Orthorhombic K2CdTe2 from first principles

This crystal was built from Fr2ZnTe2 (Ibam; itself a constructed crystal) by replacing Zn by Cd, then replacing Fr by K.

Structure relaxed by r2SCAN in our DFT code. Also run on that structure: the hybrid HSE06 (VASP). Relaxed separately: PBEsol (our DFT code).

Computing times, on virtual CPUs of a shared Intel Xeon server
Method | k-points | One run
r2SCAN (our DFT code) | 5×5×5 | 3.6 min on 1 CPU
PBEsol (our DFT code) | 5×5×5 | 2.6 min on 1 CPU
TASK (VASP) | 5×5×5 | not given
TPSSh (VASP) | 3×3×3 | not given
HSE06 (VASP) | 3×3×3 | not given
One run is the wall time to compute the 10-atom cell from scratch, at fixed geometry with those k-points, plus any analysis of its bands, orbitals and charges, which differs between methods.

Spin-orbit coupling is left out of the properties listed below, though the crystal holds Te.

The crystal is orthorhombic (Ibam). Its primitive cell in JSON:
{"lattice_angstrom": [[-3.7464, 7.1425, 3.6009], [3.7464, -7.1425, 3.6009], [3.7464, 7.1425, -3.6009]], "species": ["Cd", "Cd", "Te", "Te", "Te", "Te", "K", "K", "K", "K"], "fractional": [[0.75, 0.75, 0.0], [0.25, 0.25, 0.0], [0.6122, 0.7077, 0.3199], [0.3878, 0.2923, 0.6801], [0.8878, 0.2077, 0.0954], [0.1122, 0.7923, 0.9046], [0.8594, 0.6814, 0.5409], [0.1406, 0.3186, 0.4591], [0.6406, 0.1814, 0.822], [0.3594, 0.8186, 0.178]]}

Property | r2SCAN | HSE06 | PBEsol
Band gap (eV) | 2.39 | 2.67 | 1.84
Formation energy (eV/atom) | −1.050 | n/a | −0.834
Volume per atom (Å³) | 38.54 | n/a | 37.30
Mean static permittivity | 8.7 | n/a | 9.5
Bulk modulus (GPa) | n/a | n/a | 17

In r2SCAN the gap is direct; the valence edge is mainly Te p.

At 0 K, r2SCAN finds no imaginary vibration at the zone centre.